Relaxed point defects in LaYO4 (Cm)

Each is one defect in a periodic cell, named by the atoms that it adds and removes. Nearby atoms may have rearranged, and its site needn't be the most stable one. Unless it was free, the lattice is the bulk crystal's, which may come from another functional.

Ba in place of one La atom (BaLa8O36Y9, charge -1), loosely relaxed in r2SCAN:
54
Lattice="5.7692 3.9813 6.3897 4.2204 -5.9719 -6.4053 4.2204 5.9719 -6.4053" pbc="T T T"
O 8.44 -0.007 -10.229
Y 7.34 1.991 -9.858
O 6.402 -0.004 -8.675
O 9.759 1.999 -8.684
O 5.268 -3.862 -7.837
O 5.208 -0.003 -7.763
O 8.57 1.99 -7.772
O 5.263 3.856 -7.84
La 7.557 0.004 -6.437
La 10.879 1.987 -6.422
La 7.558 3.97 -6.416
O 6.498 -1.979 -5.753
O 6.484 1.984 -5.752
O 9.817 -0.006 -5.745
O 9.817 3.975 -5.74
O 6.662 5.954 -5.69
O 7.543 0.028 -3.973
O 4.245 -1.971 -3.93
O 4.25 1.969 -3.933
O 10.844 1.996 -3.935
O 7.547 3.944 -3.926
O 10.843 5.957 -3.933
Y 6.465 -1.982 -3.474
Y 3.141 -0.002 -3.461
Y 9.769 0.009 -3.474
Y 6.458 1.982 -3.463
Y 3.121 3.972 -3.459
Y 9.771 3.973 -3.46
Y 6.453 5.962 -3.458
O 8.757 -1.98 -2.407
O 2.25 -2.021 -2.31
O 5.544 0.007 -2.28
O 2.249 2.016 -2.313
O 8.844 1.98 -2.271
O 5.542 3.957 -2.264
O 8.834 5.967 -2.285
O 7.613 -1.984 -1.432
O 4.348 0 -1.379
O 7.647 1.996 -1.369
O 4.349 3.971 -1.359
O 7.643 5.951 -1.373
La 6.651 -0.005 -0.003
La 3.323 1.982 -0.013
La 9.974 1.991 -0.011
La 6.651 3.979 -0.007
La 9.972 5.966 -0.017
O 8.841 0.122 0.715
O 5.59 1.996 0.664
O 8.908 3.981 0.657
O 8.843 7.829 0.708
O 3.31 1.991 2.462
O 6.655 3.98 2.477
Y 5.539 1.978 2.931
Ba 5.792 3.974 6.308

Ba in place of one La atom (BaLa8O36Y9, charge +1), loosely relaxed in r2SCAN:
54
Lattice="5.7692 3.9813 6.3897 4.2204 -5.9719 -6.4053 4.2204 5.9719 -6.4053" pbc="T T T"
O 8.071 0.713 -10.87
Y 7.158 2.264 -9.583
O 6.421 0.031 -8.746
O 9.712 1.918 -8.669
O 5.28 3.532 -7.968
O 5.246 -3.841 -7.837
O 5.292 -0.044 -7.754
O 8.56 1.994 -7.712
La 4.244 -2.033 -6.365
La 7.534 0.006 -6.399
La 4.225 1.95 -6.354
La 10.917 1.984 -6.399
La 7.634 3.948 -6.282
O 9.813 -0.012 -5.758
O 6.475 -1.996 -5.728
O 6.479 1.999 -5.681
O 9.887 3.975 -5.681
O 6.691 5.938 -5.615
O 7.528 0.032 -3.967
O 10.836 6.048 -3.992
O 4.19 -1.962 -3.934
O 4.234 1.93 -3.883
O 10.832 1.956 -3.915
O 7.613 3.944 -3.843
Y 6.441 -1.985 -3.453
Y 3.138 0.001 -3.46
Y 9.739 -0.003 -3.497
Y 6.473 1.968 -3.434
Y 3.024 3.832 -3.413
Y 9.839 3.959 -3.409
Y 6.673 6.008 -3.417
O 8.719 -1.972 -2.474
O 5.345 4.21 -2.438
O 5.567 -0.013 -2.263
O 2.217 1.956 -2.3
O 8.835 5.991 -2.293
O 8.861 1.953 -2.204
O 2.255 -1.756 -2.094
O 7.647 -2.007 -1.427
O 4.298 4.014 -1.385
O 4.391 -0.039 -1.34
O 7.67 1.931 -1.299
O 7.703 5.956 -1.312
La 6.664 -0.048 -0.002
La 3.321 1.967 -0.02
La 6.649 3.975 -0.035
O 5.582 1.983 0.598
O 8.932 3.937 0.643
O 8.902 7.84 0.787
O 9.067 -0.247 0.96
O 6.646 3.96 2.429
O 3.32 2.003 2.453
Y 5.506 2.013 2.846
Ba 5.978 3.777 6.005

Ba in place of one La atom (BaLa8O36Y9, charge +2, atomic moments summing to 0.9 μB), loosely relaxed in r2SCAN:
54
Lattice="5.7692 3.9813 6.3897 4.2204 -5.9719 -6.4053 4.2204 5.9719 -6.4053" pbc="T T T"
O 8.139 0.734 -10.793
Y 7.058 2.332 -9.508
O 6.441 0.073 -8.747
O 9.652 1.904 -8.706
O 5.219 -3.838 -7.827
O 5.301 -0.026 -7.773
O 8.565 2.011 -7.729
La 4.252 -1.991 -6.401
La 7.546 0.01 -6.395
La 10.948 1.979 -6.371
La 4.23 1.963 -6.342
La 7.65 3.948 -6.231
O 9.828 -0.004 -5.758
O 6.46 -1.983 -5.738
O 6.481 2.006 -5.677
O 9.901 3.967 -5.683
O 6.683 5.93 -5.589
O 10.835 6.062 -4.06
O 4.143 -2.001 -3.975
O 7.521 0.025 -3.968
O 4.222 1.924 -3.88
O 10.842 1.954 -3.908
O 7.635 3.938 -3.817
Y 6.431 -1.99 -3.479
Y 3.135 -0.005 -3.468
Y 9.734 -0.012 -3.501
Y 6.465 1.962 -3.431
Y 3.03 3.799 -3.38
Y 9.857 3.961 -3.414
Y 6.689 5.985 -3.395
O 8.706 -1.982 -2.48
O 5.336 4.208 -2.429
O 5.539 -0.037 -2.295
O 2.184 1.928 -2.291
O 8.86 6.01 -2.293
O 8.858 1.949 -2.219
O 2.282 -1.672 -1.993
O 11.086 7.454 -1.692
O 7.651 -2 -1.426
O 4.29 4.013 -1.376
O 4.387 -0.056 -1.343
O 7.679 1.917 -1.303
O 7.733 5.985 -1.306
La 6.642 3.98 -0.061
La 6.615 -0.035 -0.045
La 3.292 1.967 -0.026
O 5.552 1.987 0.57
O 8.934 3.952 0.632
O 8.934 7.892 0.822
O 9.152 -0.35 1.085
O 3.292 2.007 2.446
O 6.648 3.937 2.415
Y 5.47 2.018 2.809
Ba 6.026 3.728 5.95

Ca in place of one Y atom (CaLa9O36Y8, charge -1), loosely relaxed in r2SCAN:
54
Lattice="5.7692 3.9813 6.3897 4.2204 -5.9719 -6.4053 4.2204 5.9719 -6.4053" pbc="T T T"
O 8.32 -0.001 -10.363
Y 7.346 1.979 -9.86
O 6.397 -0.006 -8.67
O 9.73 2.027 -8.681
O 5.227 -3.972 -7.765
O 5.205 -0.009 -7.757
O 8.545 2.01 -7.764
O 5.219 3.976 -7.768
La 7.553 -0.003 -6.427
La 10.886 1.985 -6.447
La 7.551 3.98 -6.39
La 4.234 5.972 -6.375
O 6.465 1.968 -5.754
O 9.842 3.983 -5.759
O 6.494 5.967 -5.794
O 6.469 -1.972 -5.748
O 9.822 0.001 -5.747
O 10.88 1.982 -3.956
O 7.597 3.876 -3.967
O 10.874 5.968 -3.95
O 4.21 -1.981 -3.935
O 7.561 -0.001 -3.946
O 4.214 1.978 -3.947
Y 6.459 -1.989 -3.462
Y 9.796 -0.003 -3.462
Y 6.458 1.987 -3.468
Y 3.134 3.985 -3.461
Y 9.78 3.968 -3.477
Y 3.127 0.003 -3.445
Ca 6.465 5.973 -3.42
O 2.193 -1.987 -2.27
O 8.887 -1.968 -2.256
O 5.54 0.002 -2.273
O 2.197 1.99 -2.27
O 8.882 1.968 -2.27
O 5.511 3.942 -2.278
O 8.86 5.969 -2.282
O 7.676 -1.983 -1.375
O 4.345 0 -1.368
O 7.675 1.987 -1.382
O 4.328 3.958 -1.358
O 7.702 5.964 -1.33
La 6.664 -0.002 -0.014
La 3.322 1.983 0.016
La 9.982 1.996 -0.015
La 6.656 3.988 -0.036
La 9.964 5.962 -0.031
O 5.619 1.99 0.648
O 8.921 7.949 0.646
O 8.923 0.02 0.651
O 8.908 3.972 0.665
O 3.381 2.096 2.44
O 6.66 3.985 2.458
Y 5.56 1.997 2.935

Ca in place of one Y atom (CaLa9O36Y8, charge +1), loosely relaxed in r2SCAN:
54
Lattice="5.7692 3.9813 6.3897 4.2204 -5.9719 -6.4053 4.2204 5.9719 -6.4053" pbc="T T T"
O 8.251 -0.03 -10.398
Y 7.37 1.964 -9.851
O 6.362 -0.011 -8.659
O 9.731 2.005 -8.742
O 5.24 -3.965 -7.796
O 5.163 0.03 -7.757
O 8.561 2.02 -7.802
O 5.25 3.979 -7.704
La 10.858 2.004 -6.488
La 4.24 -1.983 -6.389
La 7.538 -0.032 -6.41
La 4.251 2.004 -6.373
La 7.568 3.998 -6.38
O 9.79 0.006 -5.773
O 6.511 1.976 -5.765
O 9.865 4.008 -5.78
O 6.464 6.012 -5.769
O 6.557 -2.13 -5.562
O 4.238 2.008 -3.987
O 10.857 1.978 -3.993
O 7.634 3.879 -3.964
O 4.198 -1.916 -3.912
O 7.523 0.026 -3.943
O 10.906 5.989 -3.925
Y 9.768 0.017 -3.486
Y 3.162 0.07 -3.485
Y 6.498 2.011 -3.472
Y 9.837 3.909 -3.525
Y 3.086 3.979 -3.497
Ca 6.252 5.774 -3.451
Y 6.358 -1.827 -3.351
O 7.944 7.392 -3.331
O 8.523 6.255 -2.553
O 8.841 -1.988 -2.374
O 2.188 -1.951 -2.262
O 5.54 0.065 -2.266
O 2.215 2.012 -2.288
O 8.893 1.963 -2.261
O 5.479 3.892 -2.266
O 7.687 -1.957 -1.419
O 4.347 0.003 -1.378
O 7.696 1.998 -1.365
O 4.289 3.956 -1.375
O 7.713 5.987 -1.37
La 3.323 1.943 -0.107
La 6.649 3.995 -0.051
La 9.954 -1.973 -0.022
La 6.676 0.033 0.014
O 8.925 3.999 0.627
O 8.898 7.944 0.609
O 8.935 0.051 0.659
O 5.567 2.04 0.708
O 6.734 4.061 2.422
Y 5.888 2.103 2.954

Ca in place of one Y atom (CaLa9O36Y8, charge +3), loosely relaxed in r2SCAN:
54
Lattice="5.7692 3.9813 6.3897 4.2204 -5.9719 -6.4053 4.2204 5.9719 -6.4053" pbc="T T T"
O 8.302 -0.05 -10.418
Y 7.243 -1.979 -9.943
Y 7.411 1.966 -9.872
O 9.749 1.988 -8.734
O 6.395 -0.007 -8.63
O 5.243 -4.008 -7.788
O 5.223 0.029 -7.757
O 8.614 2.044 -7.79
O 5.322 4.112 -7.645
La 4.285 -1.992 -6.361
La 7.567 0.026 -6.374
La 4.251 2.027 -6.397
La 10.857 1.989 -6.433
La 7.602 3.988 -6.357
O 6.578 -2.02 -5.652
O 9.825 -0.022 -5.72
O 6.516 2.016 -5.749
O 9.85 4.02 -5.74
O 4.209 2.037 -3.952
O 10.819 1.99 -3.961
O 4.219 -1.965 -3.922
O 7.53 0.04 -3.913
O 7.615 3.873 -3.94
O 10.95 5.976 -3.919
Y 3.169 0.027 -3.458
Y 9.771 -0.016 -3.462
Y 6.452 1.988 -3.471
Y 9.8 3.998 -3.471
Y 6.387 -1.842 -3.402
Ca 6.242 5.697 -3.176
O 8.677 -2.216 -2.447
O 2.147 2.006 -2.351
O 5.503 0.043 -2.263
O 8.814 6.086 -2.293
O 2.206 -1.97 -2.24
O 8.867 1.964 -2.216
O 5.533 3.722 -2.089
O 4.292 4.165 -1.476
O 7.657 -1.989 -1.378
O 7.688 1.994 -1.379
O 4.332 -0.01 -1.346
O 7.723 5.982 -1.34
La 3.479 2.137 -0.309
La 9.923 -1.957 0.002
La 6.662 0.047 0.022
La 6.749 3.989 0.08
O 8.935 0.029 0.643
O 8.891 7.977 0.61
O 8.991 3.994 0.669
O 5.571 2.032 0.763
O 2.403 0.232 0.881
O 2.809 1.278 1.801
O 6.722 3.985 2.485
Y 5.838 1.98 3.013

Ca in place of one Y atom (CaLa9O36Y8, atomic moments summing to 0.9 μB), loosely relaxed in r2SCAN:
54
Lattice="5.7692 3.9813 6.3897 4.2204 -5.9719 -6.4053 4.2204 5.9719 -6.4053" pbc="T T T"
O 8.338 0.009 -10.358
Y 7.325 1.986 -9.881
O 6.403 0.007 -8.66
O 9.743 2.046 -8.654
O 5.231 -3.981 -7.766
O 5.211 -0.004 -7.766
O 8.562 2.003 -7.791
O 5.222 3.976 -7.77
La 7.555 -0.009 -6.415
La 4.225 1.987 -6.403
La 10.898 1.987 -6.403
La 7.552 3.987 -6.382
La 4.247 5.973 -6.367
O 6.473 -1.974 -5.753
O 6.485 1.967 -5.759
O 9.842 3.978 -5.763
O 6.509 5.975 -5.793
O 9.818 0.004 -5.747
O 7.604 3.88 -3.965
O 10.87 5.97 -3.951
O 4.211 -1.99 -3.938
O 7.557 -0.006 -3.948
O 4.217 1.983 -3.946
O 10.888 1.985 -3.946
Y 6.451 -1.966 -3.48
Y 9.795 0.003 -3.463
Y 6.46 1.986 -3.473
Y 3.138 3.985 -3.459
Y 9.789 3.964 -3.481
Y 3.127 0.005 -3.448
Ca 6.478 5.958 -3.437
O 2.19 -1.987 -2.259
O 5.53 0.002 -2.282
O 2.195 1.992 -2.266
O 8.866 1.972 -2.273
O 5.506 3.949 -2.268
O 8.842 5.977 -2.269
O 8.87 -1.962 -2.243
O 7.665 -1.991 -1.386
O 4.345 -0.004 -1.373
O 7.671 1.988 -1.385
O 4.334 3.96 -1.365
O 7.7 5.968 -1.34
La 6.654 -0.002 -0.024
La 3.339 1.985 0.01
La 9.979 1.999 -0.021
La 6.658 3.986 -0.021
O 8.918 0.014 0.642
O 5.623 1.991 0.649
O 8.916 3.983 0.661
O 8.935 7.952 0.65
O 3.385 2.103 2.457
O 6.655 3.99 2.461
Y 5.574 2.007 2.93

Ca in place of one Y atom (CaLa9O36Y8, charge +2, atomic moments summing to 0.9 μB), loosely relaxed in r2SCAN:
54
Lattice="5.7692 3.9813 6.3897 4.2204 -5.9719 -6.4053 4.2204 5.9719 -6.4053" pbc="T T T"
Y 7.267 2.17 -9.819
O 6.683 -0.011 -8.865
O 9.596 1.936 -8.694
O 5.478 -0.016 -7.972
O 5.21 -4.022 -7.793
O 5.231 4.034 -7.766
O 8.499 2.063 -7.72
La 7.534 0.001 -6.428
La 4.251 2.014 -6.364
La 10.854 1.973 -6.392
La 7.539 3.972 -6.335
O 6.463 -1.997 -5.763
O 9.779 -0.004 -5.758
O 6.514 2.006 -5.723
O 9.818 3.976 -5.733
O 6.101 5.959 -5.428
O 5.003 5.967 -4.491
O 4.187 -1.973 -3.957
O 7.479 0.006 -3.951
O 10.847 1.937 -3.931
O 4.216 1.968 -3.925
O 7.62 3.906 -3.945
O 10.851 6.013 -3.931
Y 6.413 -2.003 -3.487
Y 3.142 -0.002 -3.452
Y 9.727 -0.007 -3.503
Y 9.809 3.964 -3.467
Y 6.46 1.984 -3.439
Y 3.038 3.795 -3.407
Ca 6.789 5.968 -3.163
O 8.728 -1.976 -2.417
O 8.842 1.973 -2.259
O 5.409 4.023 -2.27
O 2.201 -1.941 -2.25
O 5.426 -0.009 -2.222
O 2.203 1.941 -2.244
O 8.921 5.966 -2.171
O 7.595 -2.012 -1.436
O 7.65 1.988 -1.365
O 4.265 -0.006 -1.271
O 4.294 3.916 -1.34
O 7.811 6.003 -1.156
La 9.793 -1.991 -0.285
La 6.619 0.009 -0.005
La 9.971 1.971 -0.028
La 6.692 3.993 0.025
La 3.308 2 0.067
O 5.58 2.006 0.637
O 8.979 3.973 0.64
O 8.913 -0.053 0.715
O 8.921 8.033 0.752
O 3.359 2.037 2.424
O 6.65 3.989 2.455
Y 5.553 2.012 2.905

Sr in place of one La atom (La8O36SrY9, charge -1), loosely relaxed in r2SCAN:
54
Lattice="5.7692 3.9813 6.3897 4.2204 -5.9719 -6.4053 4.2204 5.9719 -6.4053" pbc="T T T"
O 8.431 -0.005 -10.277
Y 7.351 1.975 -9.877
O 6.41 -0.006 -8.674
O 9.753 1.999 -8.683
O 5.239 -3.961 -7.79
O 5.213 -0.007 -7.767
O 8.559 1.997 -7.776
O 5.234 3.956 -7.799
La 7.548 0.007 -6.429
La 10.889 2.001 -6.423
La 7.526 3.989 -6.42
O 6.497 -1.99 -5.748
O 9.818 -0.008 -5.745
O 6.478 1.987 -5.746
O 9.804 3.987 -5.739
O 6.548 5.964 -5.721
O 7.553 0.011 -3.954
O 4.238 -1.981 -3.933
O 4.233 1.976 -3.937
O 10.863 1.993 -3.939
O 7.543 3.963 -3.93
O 10.86 5.959 -3.938
Y 6.475 -1.99 -3.46
Y 3.129 -0.005 -3.462
Y 9.787 -0.007 -3.457
Y 6.457 1.983 -3.465
Y 3.132 3.99 -3.477
Y 9.776 3.975 -3.463
Y 6.425 5.969 -3.477
O 2.21 -2.001 -2.297
O 8.828 -1.987 -2.324
O 5.542 0.003 -2.279
O 2.21 1.997 -2.294
O 8.857 1.984 -2.281
O 5.534 3.962 -2.274
O 8.849 5.966 -2.288
O 7.648 -1.986 -1.396
O 4.341 -0.004 -1.383
O 7.66 1.989 -1.378
O 4.341 3.968 -1.365
O 7.652 5.958 -1.385
La 6.676 -0.006 -0.006
La 3.31 1.964 -0.012
La 9.981 1.974 -0.011
La 6.656 3.967 -0.015
La 9.976 5.982 -0.025
O 8.896 0.049 0.674
O 5.588 1.986 0.662
O 8.918 3.979 0.653
O 8.892 7.907 0.669
O 3.321 1.989 2.465
O 6.658 3.978 2.455
Y 5.554 1.991 2.943
Sr 5.774 3.976 6.334

Sr in place of one La atom (La8O36SrY9, charge +1), loosely relaxed in r2SCAN:
54
Lattice="5.7692 3.9813 6.3897 4.2204 -5.9719 -6.4053 4.2204 5.9719 -6.4053" pbc="T T T"
O 8.057 0.684 -10.948
Y 7.224 2.218 -9.618
O 6.452 0.009 -8.749
O 9.698 1.907 -8.686
O 5.231 -3.957 -7.799
O 5.313 -0.036 -7.769
O 5.218 3.81 -7.822
O 8.561 1.996 -7.709
La 4.258 -2.022 -6.376
La 7.556 0.002 -6.399
La 4.22 1.982 -6.374
La 10.914 1.987 -6.397
La 7.578 3.972 -6.322
O 9.826 -0.015 -5.754
O 6.484 -2.004 -5.726
O 6.482 1.992 -5.698
O 9.858 3.98 -5.689
O 6.552 5.927 -5.654
O 7.535 0.013 -3.951
O 4.206 -1.967 -3.925
O 4.227 1.937 -3.897
O 10.849 1.951 -3.916
O 7.607 3.952 -3.87
O 10.862 6.04 -3.932
Y 3.138 -0.001 -3.462
Y 9.758 -0.02 -3.485
Y 6.464 -1.993 -3.445
Y 6.47 1.966 -3.442
Y 3.042 3.829 -3.424
Y 9.842 3.957 -3.423
Y 6.674 5.997 -3.431
O 8.784 -1.987 -2.398
O 5.356 4.189 -2.439
O 5.565 -0.015 -2.252
O 2.202 1.949 -2.29
O 8.83 5.976 -2.296
O 2.219 -1.844 -2.189
O 8.871 1.958 -2.219
O 7.665 -2.008 -1.399
O 4.303 4.001 -1.388
O 4.38 -0.034 -1.339
O 7.681 1.928 -1.31
O 7.696 5.959 -1.312
La 6.65 -0.045 0.016
La 3.303 1.943 -0.006
La 6.653 3.97 -0.035
O 5.586 1.974 0.622
O 8.943 3.941 0.635
O 8.933 7.905 0.759
O 9.07 -0.238 0.897
O 6.659 3.968 2.418
O 3.34 1.992 2.46
Y 5.545 2.023 2.895
Sr 5.882 3.835 6.076

Sr in place of one La atom (La8O36SrY9, charge +3), relaxed in r2SCAN:
54
Lattice="5.7692 3.9813 6.3897 4.2204 -5.9719 -6.4053 4.2204 5.9719 -6.4053" pbc="T T T"
O 8.165 0.68 -10.878
Y 7.161 2.232 -9.601
O 6.47 0.047 -8.732
O 9.695 1.944 -8.681
O 5.209 -3.973 -7.812
O 5.314 -0.03 -7.801
O 5.222 3.764 -7.843
O 8.576 1.993 -7.743
La 4.247 -2.012 -6.388
La 7.559 -0.016 -6.391
La 4.225 1.976 -6.373
La 10.957 1.986 -6.363
La 7.587 3.967 -6.311
O 9.83 0.005 -5.762
O 6.45 -2.001 -5.734
O 6.501 1.984 -5.704
O 9.871 3.981 -5.701
O 6.589 5.937 -5.661
O 10.852 6.046 -3.957
O 4.161 -1.976 -3.946
O 7.52 -0.01 -3.943
O 4.23 1.916 -3.893
O 10.872 1.96 -3.911
O 7.601 3.958 -3.869
Y 6.419 -1.987 -3.473
Y 3.089 0.005 -3.492
Y 9.748 -0.009 -3.503
Y 6.463 1.973 -3.451
Y 3.058 3.823 -3.406
Y 9.819 3.961 -3.431
Y 6.663 6.006 -3.438
O 8.78 -1.995 -2.355
O 5.347 4.204 -2.427
O 2.179 1.93 -2.266
O 8.826 5.989 -2.298
O 2.204 -1.816 -2.182
O 5.546 -0.04 -2.226
O 8.865 1.961 -2.221
O 7.685 -1.989 -1.403
O 4.365 -0.048 -1.373
O 4.309 3.994 -1.384
O 7.68 1.91 -1.337
O 7.699 5.982 -1.323
La 6.644 3.969 -0.057
La 6.66 -0.038 0.032
La 3.314 1.963 -0.007
O 5.587 1.958 0.611
O 8.93 3.945 0.615
O 8.972 7.932 0.784
O 9.137 -0.34 0.986
O 6.621 3.975 2.412
O 3.323 2.024 2.461
Y 5.526 2.026 2.885
Sr 5.95 3.805 6.086

Sr in place of one La atom (La8O36SrY9, atomic moments summing to 0.9 μB), loosely relaxed in r2SCAN:
54
Lattice="5.7692 3.9813 6.3897 4.2204 -5.9719 -6.4053 4.2204 5.9719 -6.4053" pbc="T T T"
O 8.452 0.009 -10.258
Y 7.334 1.964 -9.889
O 6.403 0.001 -8.678
O 9.74 2.029 -8.671
O 5.235 -3.977 -7.798
O 5.208 0.003 -7.776
O 8.548 2.021 -7.785
O 5.205 3.994 -7.806
La 7.545 -0.004 -6.436
La 10.895 1.993 -6.407
La 7.549 3.988 -6.398
O 6.452 -1.985 -5.767
O 9.82 0.009 -5.752
O 6.487 1.981 -5.745
O 9.821 3.984 -5.747
O 6.583 5.97 -5.708
O 4.184 -1.981 -3.95
O 7.564 -0.046 -3.94
O 4.236 1.967 -3.935
O 10.865 1.995 -3.942
O 7.545 3.958 -3.934
O 10.853 5.973 -3.941
Y 6.386 -2.003 -3.52
Y 3.111 0.015 -3.478
Y 9.813 0.019 -3.473
Y 6.465 1.981 -3.468
Y 3.137 3.993 -3.474
Y 9.776 3.979 -3.463
Y 6.448 5.974 -3.468
O 2.16 -1.984 -2.271
O 8.835 -1.996 -2.28
O 5.551 -0.035 -2.281
O 2.201 1.992 -2.307
O 8.84 1.979 -2.303
O 5.53 3.96 -2.284
O 8.837 5.976 -2.294
O 7.688 -2.005 -1.439
O 4.348 -0.013 -1.41
O 7.654 1.985 -1.388
O 4.343 3.971 -1.375
O 7.65 5.971 -1.38
Sr 0.047 0.018 0.028
La 6.668 0.001 0
La 3.302 1.983 -0.025
La 9.953 1.969 -0.047
La 6.64 3.973 -0.022
La 9.975 5.985 -0.019
O 5.578 1.978 0.65
O 8.907 3.989 0.645
O 8.878 0.039 0.665
O 8.895 7.922 0.67
O 3.311 2.031 2.468
O 6.635 3.966 2.462
Y 5.535 1.972 2.911

Sr in place of one La atom (La8O36SrY9, charge +2, atomic moments summing to 0.9 μB), loosely relaxed in r2SCAN:
54
Lattice="5.7692 3.9813 6.3897 4.2204 -5.9719 -6.4053 4.2204 5.9719 -6.4053" pbc="T T T"
O 8.135 0.673 -10.895
Y 7.144 2.239 -9.587
O 6.489 0.04 -8.745
O 9.673 1.914 -8.708
O 5.208 -3.96 -7.788
O 5.327 -0.023 -7.801
O 5.232 3.761 -7.843
O 8.576 2.001 -7.743
La 4.252 -1.996 -6.409
La 7.566 -0.013 -6.385
La 4.22 1.99 -6.363
La 10.948 1.994 -6.361
La 7.58 3.972 -6.309
O 9.842 -0.001 -5.752
O 6.457 -2 -5.729
O 6.495 1.984 -5.696
O 9.858 3.98 -5.7
O 6.551 5.929 -5.651
O 4.175 -2.001 -3.96
O 10.853 6.048 -3.973
O 7.533 0.008 -3.95
O 4.223 1.937 -3.892
O 10.855 1.959 -3.912
O 7.607 3.948 -3.868
Y 6.451 -1.982 -3.465
Y 3.135 0.005 -3.474
Y 9.752 -0.017 -3.481
Y 6.462 1.963 -3.437
Y 3.047 3.815 -3.393
Y 9.828 3.957 -3.431
Y 6.684 5.986 -3.427
O 8.779 -1.999 -2.386
O 5.344 4.209 -2.427
O 5.547 -0.032 -2.268
O 2.174 1.936 -2.278
O 8.835 5.98 -2.292
O 2.225 -1.815 -2.179
O 8.861 1.967 -2.227
O 7.685 -1.996 -1.393
O 4.306 3.995 -1.369
O 4.373 -0.041 -1.344
O 7.68 1.917 -1.311
O 7.701 5.981 -1.314
La 6.61 -0.031 -0.019
La 3.294 1.954 -0.018
La 6.65 3.968 -0.046
O 5.572 1.972 0.614
O 8.946 3.947 0.622
O 8.958 7.953 0.788
O 9.136 -0.351 0.998
O 6.653 3.971 2.411
O 3.326 2.004 2.456
Y 5.53 2.027 2.885
Sr 5.925 3.808 6.042

As in place of one O atom (AsLa9O35Y9, charge -1), loosely relaxed in r2SCAN:
54
Lattice="5.7692 3.9813 6.3897 4.2204 -5.9719 -6.4053 4.2204 5.9719 -6.4053" pbc="T T T"
O 8.367 -0.049 -10.394
Y 7.346 1.975 -9.892
O 6.363 0.031 -8.715
O 9.674 2.005 -8.718
O 5.194 -3.966 -7.809
O 8.505 1.974 -7.789
O 5.205 3.924 -7.752
O 5.249 -0.089 -7.728
La 7.576 -0.142 -6.503
La 7.537 3.972 -6.466
La 10.759 2.055 -6.256
La 4.333 1.942 -6.228
O 6.587 1.921 -5.738
O 9.804 4.051 -5.747
O 6.363 -1.989 -5.646
O 9.779 -0.015 -5.639
O 7.576 3.977 -4.129
O 10.995 5.964 -4.101
O 4.148 -2.013 -3.897
O 7.548 -0.036 -3.892
O 10.813 2.007 -3.873
O 4.36 2.077 -3.833
Y 6.308 6.094 -3.752
Y 6.603 1.964 -3.499
Y 9.807 4.028 -3.474
Y 6.419 -2.024 -3.443
Y 3.103 -0.04 -3.392
Y 9.744 -0.035 -3.424
Y 3.095 3.965 -3.349
O 2.127 1.938 -2.356
O 8.773 -2.061 -2.302
O 2.147 -2.037 -2.292
O 5.526 -0.028 -2.322
O 8.783 2.029 -2.281
O 9.23 5.844 -2.308
O 6.536 4.868 -1.963
O 7.608 -2.04 -1.354
O 4.347 -0.007 -1.393
As 7.709 6.108 -1.421
O 7.613 2.039 -1.339
O 4.089 3.918 -1.29
La 6.674 0.012 -0.071
La 3.313 2.074 -0.128
La 9.903 9.878 -0.102
La 9.952 2.01 0.001
La 6.576 3.904 0.142
O 2.177 -0.001 0.457
O 8.975 -0.019 0.587
O 5.551 1.906 0.693
O 8.87 7.91 0.695
O 8.931 3.976 0.791
O 3.305 1.99 2.338
O 6.597 3.905 2.564
Y 5.543 1.87 2.94

As in place of one O atom (AsLa9O35Y9, charge +3), loosely relaxed in r2SCAN:
54
Lattice="5.7692 3.9813 6.3897 4.2204 -5.9719 -6.4053 4.2204 5.9719 -6.4053" pbc="T T T"
O 8.124 -0.313 -10.598
Y 7.375 1.981 -9.901
Y 7.218 -2.072 -9.594
O 9.648 1.861 -8.779
O 6.42 0.005 -8.635
O 8.526 1.97 -7.788
O 5.184 -3.989 -7.743
O 5.327 4.006 -7.707
O 5.333 -0.112 -7.623
La 4.228 -1.985 -6.352
La 7.531 4.088 -6.393
La 7.547 -0.068 -6.315
La 4.495 1.909 -6.28
La 10.537 2.111 -6.273
O 9.794 -0.005 -5.672
O 6.323 6.013 -5.735
O 6.694 2.04 -5.638
O 9.743 4.114 -5.638
O 6.543 -2.125 -5.544
O 11.057 6.014 -4.077
O 4.219 2.153 -3.954
O 4.178 -1.945 -3.909
O 7.496 0.03 -3.88
O 10.888 1.99 -3.944
O 7.492 4.112 -3.827
Y 6.001 5.743 -3.611
Y 9.725 -0.013 -3.415
Y 3.151 0.064 -3.428
Y 6.541 2.059 -3.365
Y 9.851 4.03 -3.397
O 7.772 7.479 -3.378
Y 6.358 -1.864 -3.345
O 8.697 -1.993 -2.359
O 2.256 -1.976 -2.268
O 5.486 0.097 -2.297
O 8.858 2.038 -2.277
O 2.191 1.945 -2.175
O 5.447 3.996 -2.161
O 9.399 5.823 -2.15
As 7.905 6.581 -1.839
O 7.568 -1.921 -1.371
O 4.343 0.052 -1.341
O 7.712 2.065 -1.315
O 4.272 3.944 -1.247
O 8.563 7.604 -0.509
La 9.863 -2.012 -0.204
La 6.69 0.064 -0.025
La 3.321 1.938 0.04
La 6.654 3.985 0.089
O 9.006 -0.012 0.606
O 5.565 2.036 0.736
O 8.942 4.066 0.683
O 6.694 4.005 2.52
Y 5.89 1.957 2.958
